Relaxed structures from a DFT study of self-trapped holes (a peroxide at charge +2) in amorphous Ga-Zn oxide (Ga:Zn = 1:2)

They can include metastable forms and reference structures, such as a clean host or a free molecule. Learned potentials proposed many of the starting structures, and made any amorphous part.

A periodic cell (Ga24O84Zn48, charge +2), relaxed in r2SCAN:
156
Lattice="12.448 0 0 0 12.448 0 0 0 12.448" pbc="T T T"
Zn 12.277 10.476 0.007
Zn 6.101 10.455 0.128
O 6.468 12.424 0.131
Zn 8.969 2.724 0.229
Zn 9.289 8.911 0.192
O 11.457 12.196 0.211
Zn 6.418 4.249 0.301
O 10.756 5.967 0.305
Zn 4.954 7.13 0.33
Ga 8.336 12.257 0.262
Ga 11.752 4.439 0.407
Ga 8.934 5.787 0.408
Zn 11.873 7.472 0.729
O 3.095 12.428 0.724
O 10.826 2.916 0.767
Zn 12.06 1.467 0.92
Ga 2.514 1.715 0.874
O 3.109 7.8 0.889
O 7.107 2.571 0.998
O 4.104 2.58 1.177
Zn 5.578 1.25 1.31
O 6.038 5.908 1.283
O 5.744 8.938 1.291
Zn 2.125 10.927 1.439
O 0.692 4.908 1.522
Zn 7.171 7.66 1.889
O 9.065 12.092 1.895
O 8.838 8.578 2.014
O 0.326 10.732 2.093
O 1.211 1.995 2.218
O 8.663 5.31 2.204
Ga 4.146 8.929 2.222
Zn 10.919 11.639 2.204
Zn 2.478 6.481 2.504
O 12.295 7.864 2.552
O 3.429 10.469 2.777
Zn 7.378 2.398 2.922
Ga 0.999 3.862 3.005
Zn 6.839 5.241 2.969
O 6.367 0.659 3.1
Zn 4.221 3.271 3.059
O 2.759 4.586 3.22
O 9.192 2.53 3.335
O 4.073 7.477 3.304
O 11.522 0.71 3.358
Ga 0.049 9.491 3.408
Zn 7.861 11.911 3.356
Zn 9.753 4.366 3.488
Ga 9.562 8.68 3.603
O 6.053 3.662 3.738
O 10.742 10.147 3.707
Ga 0.795 1.094 3.833
Zn 11.904 6.462 3.9
O 11.72 4.525 3.96
O 6.963 6.959 3.967
Zn 3.472 11.988 3.964
O 7.321 10.172 4.055
O 3.839 1.674 4.209
Ga 10.125 1.385 4.339
O 1.476 6.66 4.385
O 10.194 7.293 4.61
O 1.65 12.189 4.619
O 1.109 2.749 4.654
Ga 5.299 7.356 4.692
Zn 5.6 1.091 4.851
O 8.368 9.493 4.869
O 9.103 12.403 4.939
Zn 2.821 5.415 5.019
O 0.644 9.445 5.16
O 8.539 4.543 5.305
Zn 8.408 6.495 5.271
Zn 9.995 10.784 5.423
O 4.655 5.87 5.538
O 4.693 11.811 5.504
Zn 6.79 3.688 5.594
Zn 6.126 10.467 5.551
Zn 2.794 2.406 5.693
Zn 12.127 3.626 5.677
O 5.218 8.819 5.736
Ga 1.11 7.781 5.83
O 10.735 2.225 5.859
O 6.898 1.693 6.141
Zn 0.939 11.223 6.143
O 2.88 4.213 6.611
O 12.187 6.817 6.576
Zn 8.287 0.426 6.676
Zn 9.507 3.54 6.699
Zn 10.623 7.887 6.653
O 8.682 7.376 7.004
O 2.466 7.873 7.044
Zn 3.848 9.243 6.967
O 7.361 11.045 7.049
Ga 3.673 12.205 7.016
O 10.221 9.806 7.054
O 2.697 1.275 7.231
Ga 4.517 5.054 7.172
O 5.862 3.885 7.311
O 2.53 10.754 7.255
O 11.931 12.138 7.253
O 12.433 3.172 7.534
Zn 8.212 9.23 7.458
Ga 11.421 1.522 7.755
O 9.486 1.412 7.924
Zn 6.028 2.063 7.925
O 10.07 4.806 7.96
Zn 1.699 3.851 8.092
O 5.042 0.334 8.194
Zn 11.802 5.71 8.207
Ga 11.226 10.762 8.325
O 5.019 9.87 8.427
Ga 9.102 6.28 8.503
Ga 6.132 11.295 8.453
O 4.074 6.104 8.591
Ga 2.496 7.056 8.659
O 1.207 5.752 9.013
O 10.664 7.163 9.061
O 0.014 9.678 9.13
Zn 3 1.198 9.182
Zn 1.809 10.348 9.164
O 7.588 5.918 9.401
O 7.932 9.051 9.405
Zn 8.624 1.195 9.591
O 7.013 2.273 9.622
O 11.811 1.475 9.675
O 2.226 2.932 9.709
O 10.108 11.324 9.709
O 7.254 11.952 9.767
O 2.362 11.976 9.946
O 2.682 8.428 9.95
Zn 7.282 4.155 10.084
Zn 4.63 9.105 10.116
Ga 8.476 10.584 10.178
Zn 11.604 8.277 10.262
Zn 4.663 5.792 10.394
Ga 0.598 2.536 10.524
Zn 7.31 7.492 10.501
Zn 6.118 0.968 10.82
Zn 10.904 0.286 10.903
O 4.209 1.297 10.916
Ga 1.326 5.513 10.925
O 5.372 7.529 10.946
O 5.51 4.196 11.028
O 0.019 4.233 11.11
Zn 3.782 3.289 11.187
O 3.027 5.171 11.401
O 4.618 10.57 11.377
Ga 3.456 11.985 11.397
O 9.086 1.026 11.516
O 0.715 7.182 11.561
O 8.332 4.374 11.826
Ga 2.143 8.358 11.797
O 11.122 8.975 12.044
O 8.224 10.476 12.016
O 1.154 1.8 12.093
O 1.687 10.075 12.134
O 8.16 7.353 12.246

A periodic cell (Ga24O84Zn48, charge +2), relaxed in HSE06:
156
Lattice="12.448 0 0 0 12.448 0 0 0 12.448" pbc="T T T"
Zn 12.278 10.472 0.04
Zn 6.096 10.455 0.123
O 6.468 12.426 0.126
Zn 8.97 2.724 0.214
Zn 9.276 8.906 0.183
O 11.477 12.204 0.229
Zn 6.419 4.253 0.288
O 10.752 5.96 0.317
Zn 4.972 7.144 0.327
Ga 8.328 12.249 0.263
Ga 11.75 4.44 0.401
Ga 8.931 5.791 0.4
Zn 11.869 7.464 0.733
O 3.081 12.426 0.71
O 10.829 2.92 0.756
Zn 12.076 1.483 0.897
Ga 2.518 1.708 0.886
O 3.119 7.799 0.886
O 7.109 2.577 0.992
O 4.1 2.565 1.196
Zn 5.591 1.255 1.31
O 6.041 5.909 1.278
O 5.74 8.938 1.295
Zn 2.134 10.917 1.432
O 0.681 4.893 1.526
Zn 7.165 7.666 1.909
O 9.063 12.075 1.885
O 8.848 8.55 2.003
O 0.338 10.739 2.108
O 1.203 1.982 2.219
O 8.657 5.319 2.192
Ga 4.142 8.923 2.216
Zn 10.927 11.665 2.216
Zn 2.484 6.473 2.514
O 12.292 7.87 2.56
O 3.446 10.469 2.762
Zn 7.378 2.41 2.912
Ga 0.989 3.854 3.004
Zn 6.837 5.246 2.965
O 6.377 0.67 3.1
Zn 4.213 3.262 3.07
O 2.742 4.58 3.227
O 9.192 2.538 3.329
O 4.055 7.482 3.303
Zn 7.863 11.915 3.35
O 11.513 0.706 3.41
Ga 0.055 9.495 3.409
Zn 9.758 4.369 3.452
Ga 9.582 8.691 3.577
O 6.05 3.666 3.732
O 10.752 10.147 3.703
Ga 0.795 1.081 3.826
Zn 11.914 6.461 3.908
O 11.723 4.521 3.966
O 6.93 6.969 3.96
Zn 3.477 11.968 3.979
O 7.335 10.169 4.053
O 3.846 1.676 4.228
Ga 10.105 1.4 4.351
O 1.47 6.668 4.406
O 1.11 2.732 4.642
O 10.191 7.308 4.597
O 1.659 12.193 4.617
Ga 5.271 7.35 4.692
Zn 5.608 1.085 4.85
O 8.37 9.501 4.823
O 9.095 12.41 4.931
Zn 2.801 5.405 5.025
O 0.655 9.455 5.155
O 8.498 4.596 5.262
Zn 8.383 6.546 5.254
Zn 9.981 10.789 5.406
O 4.632 5.872 5.542
Zn 6.133 10.447 5.548
O 4.708 11.804 5.505
Zn 6.776 3.689 5.588
Zn 2.786 2.391 5.702
Zn 12.133 3.562 5.672
O 5.203 8.814 5.723
Ga 1.116 7.802 5.838
O 10.655 2.262 5.876
O 6.909 1.697 6.14
Zn 0.96 11.233 6.15
Zn 9.547 3.692 6.608
O 2.858 4.208 6.614
O 12.182 6.873 6.592
Zn 10.606 7.918 6.589
Zn 8.298 0.427 6.677
O 8.693 7.387 7.002
Zn 3.857 9.235 6.979
O 10.219 9.826 7.046
O 7.361 11.027 7.043
Ga 3.702 12.197 7.022
O 2.462 7.88 7.059
O 2.727 1.259 7.234
Ga 4.496 5.045 7.166
O 5.834 3.876 7.294
O 2.551 10.759 7.258
O 11.959 12.131 7.272
O 12.44 3.097 7.523
Zn 8.228 9.236 7.48
Ga 11.413 1.494 7.795
Zn 6.04 2.061 7.918
O 10.101 4.848 7.949
O 9.53 1.245 7.97
Zn 1.669 3.848 8.093
O 5.067 0.319 8.192
Zn 11.804 5.81 8.235
Ga 11.224 10.765 8.324
O 5.032 9.861 8.431
Ga 6.147 11.28 8.448
Ga 9.112 6.302 8.506
O 4.062 6.092 8.583
Ga 2.498 7.055 8.664
O 1.205 5.759 9.017
O 10.641 7.175 9.124
O 0.016 9.677 9.115
Zn 2.969 1.189 9.183
Zn 1.804 10.354 9.157
O 7.598 5.912 9.381
O 7.93 9.055 9.413
Zn 8.619 1.176 9.604
O 7.026 2.268 9.613
O 11.813 1.471 9.71
O 2.212 2.929 9.704
O 10.136 11.264 9.753
O 7.258 11.935 9.767
O 2.685 8.414 9.961
O 2.356 11.971 9.958
Zn 7.285 4.156 10.085
Zn 4.624 9.106 10.12
Ga 8.48 10.579 10.188
Zn 11.597 8.319 10.277
Zn 4.658 5.792 10.384
Ga 0.594 2.544 10.533
Zn 7.307 7.48 10.489
Zn 6.115 0.96 10.803
Zn 10.901 0.262 10.916
O 4.209 1.294 10.906
Ga 1.325 5.516 10.927
O 5.372 7.522 10.938
O 5.508 4.195 11.015
O 0.021 4.24 11.111
Zn 3.778 3.29 11.156
O 3.022 5.168 11.383
O 4.614 10.574 11.376
Ga 3.462 11.992 11.393
O 9.088 1.01 11.526
O 0.726 7.174 11.577
O 8.334 4.377 11.821
Ga 2.145 8.349 11.803
O 8.212 10.473 12.018
O 1.175 1.837 12.1
O 11.122 8.977 12.07
O 1.68 10.056 12.146
O 8.164 7.347 12.227

A periodic cell (Ga24O84Zn48, charge +1, net moment 1 μB), relaxed in HSE06:
156
Lattice="12.448 0 0 0 12.448 0 0 0 12.448" pbc="T T T"
Zn 6.095 10.521 0.021
O 6.483 0.018 0.112
Zn 12.374 10.444 0.119
Zn 8.907 2.706 0.182
Zn 9.358 8.959 0.208
O 11.441 12.125 0.243
Ga 8.34 12.241 0.236
Zn 6.401 4.329 0.284
Ga 11.707 4.326 0.333
O 10.779 5.897 0.256
Ga 8.976 5.751 0.366
Zn 4.805 7.323 0.493
O 10.772 2.817 0.662
Zn 11.894 7.377 0.746
O 3.005 12.353 0.703
Zn 12.051 1.419 0.911
Ga 2.479 1.642 0.88
O 2.951 7.547 0.852
O 7.065 2.637 0.966
O 4.042 2.536 1.206
O 6.058 6.018 1.246
O 5.788 9.025 1.176
Zn 5.579 1.297 1.297
O 0.63 4.735 1.422
Zn 7.218 7.655 1.472
Zn 2.303 10.701 1.526
O 9.002 12.024 1.887
O 8.783 8.575 1.999
O 0.409 10.687 2.15
O 1.176 1.935 2.203
O 8.681 5.297 2.16
Zn 10.874 11.587 2.21
O 12.279 7.824 2.565
Zn 2.695 6.882 2.672
Ga 5.05 9.475 2.824
O 3.68 10.651 2.835
Zn 7.374 2.495 2.892
Ga 1.035 3.885 2.956
Zn 6.858 5.374 2.953
O 6.363 0.791 3.08
Zn 4.208 3.314 3.059
O 2.757 4.658 3.212
Zn 7.672 11.815 3.241
O 9.209 2.528 3.258
O 4.39 7.819 3.348
O 11.476 0.637 3.372
Ga 12.407 9.453 3.41
Zn 9.759 4.358 3.487
Ga 9.364 8.633 3.648
O 6.553 10.283 3.634
O 6.056 3.76 3.703
O 10.64 10.075 3.663
Ga 0.742 1.082 3.811
Zn 11.918 6.483 3.948
O 11.734 4.563 3.961
Zn 3.498 12.136 4.006
O 7.04 6.858 4.185
Ga 10.04 1.334 4.287
O 3.87 1.74 4.258
O 1.595 6.805 4.382
O 1.099 2.752 4.593
O 10.157 7.285 4.6
O 1.661 12.261 4.652
Ga 5.404 7.346 4.834
Zn 5.631 1.088 4.855
O 8.974 12.366 4.862
Zn 2.775 5.392 5.017
O 8.295 9.424 4.998
O 0.58 9.476 5.162
O 8.59 4.435 5.349
Zn 8.471 6.37 5.393
Zn 9.884 10.755 5.363
Zn 6.254 10.423 5.536
O 4.744 11.823 5.547
Zn 12.077 3.54 5.618
Zn 6.774 3.709 5.564
O 4.568 5.916 5.577
Zn 2.742 2.396 5.699
O 10.702 2.138 5.802
Ga 1.14 7.856 5.845
O 5.369 8.774 5.935
Zn 0.954 11.244 6.129
O 6.903 1.724 6.154
O 12.196 6.854 6.501
Zn 8.268 0.427 6.646
O 2.832 4.215 6.616
Zn 10.611 7.912 6.565
Zn 9.51 3.43 6.78
Zn 3.89 9.245 7.003
O 10.202 9.812 7.016
Ga 3.697 12.204 7.013
O 8.737 7.344 7.059
O 2.448 7.929 7.1
O 7.361 11.067 7.076
O 2.701 1.255 7.227
Ga 4.468 5.053 7.184
O 2.544 10.759 7.244
O 5.818 3.894 7.275
O 11.929 12.108 7.257
Zn 8.187 9.191 7.441
O 12.414 3.069 7.472
Ga 11.424 1.459 7.75
O 9.473 1.443 7.905
Zn 6.01 2.08 7.91
O 10.106 4.804 7.937
Zn 1.635 3.815 8.076
O 5.033 0.346 8.227
Zn 11.802 5.779 8.161
Ga 11.217 10.724 8.3
Ga 9.148 6.257 8.55
O 4.994 9.893 8.485
Ga 6.113 11.298 8.463
O 4.066 6.094 8.618
Ga 2.492 7.035 8.672
O 1.188 5.731 8.962
O 10.684 7.138 9.121
O 0.003 9.65 9.109
Zn 1.798 10.325 9.129
Zn 2.96 1.156 9.177
O 7.603 5.915 9.396
O 7.894 9.055 9.385
Zn 8.598 1.193 9.578
O 6.99 2.275 9.612
O 11.787 1.405 9.671
O 2.171 2.88 9.671
O 10.101 11.296 9.676
O 7.256 11.957 9.758
O 2.666 8.375 9.986
O 2.287 11.954 9.956
Zn 7.222 4.166 10.076
Ga 8.469 10.579 10.14
Zn 4.591 9.087 10.154
Zn 11.647 8.254 10.305
Ga 0.569 2.474 10.505
Zn 4.598 5.837 10.479
Zn 7.265 7.489 10.478
Zn 6.067 0.959 10.789
Zn 10.9 0.214 10.919
O 4.159 1.29 10.921
Ga 1.256 5.454 10.877
O 5.47 4.213 11.032
O 12.406 4.17 11.026
O 5.358 7.541 11.033
Zn 3.744 3.271 11.157
O 2.95 5.099 11.313
O 4.646 10.662 11.266
Ga 3.388 11.97 11.395
O 9.087 0.993 11.489
O 0.643 7.123 11.485
O 8.315 4.379 11.789
Ga 2.099 8.235 11.828
O 8.249 10.473 11.975
O 1.132 1.777 12.081
O 11.187 8.959 12.108
O 8.272 7.353 12.165
O 1.754 9.97 12.207
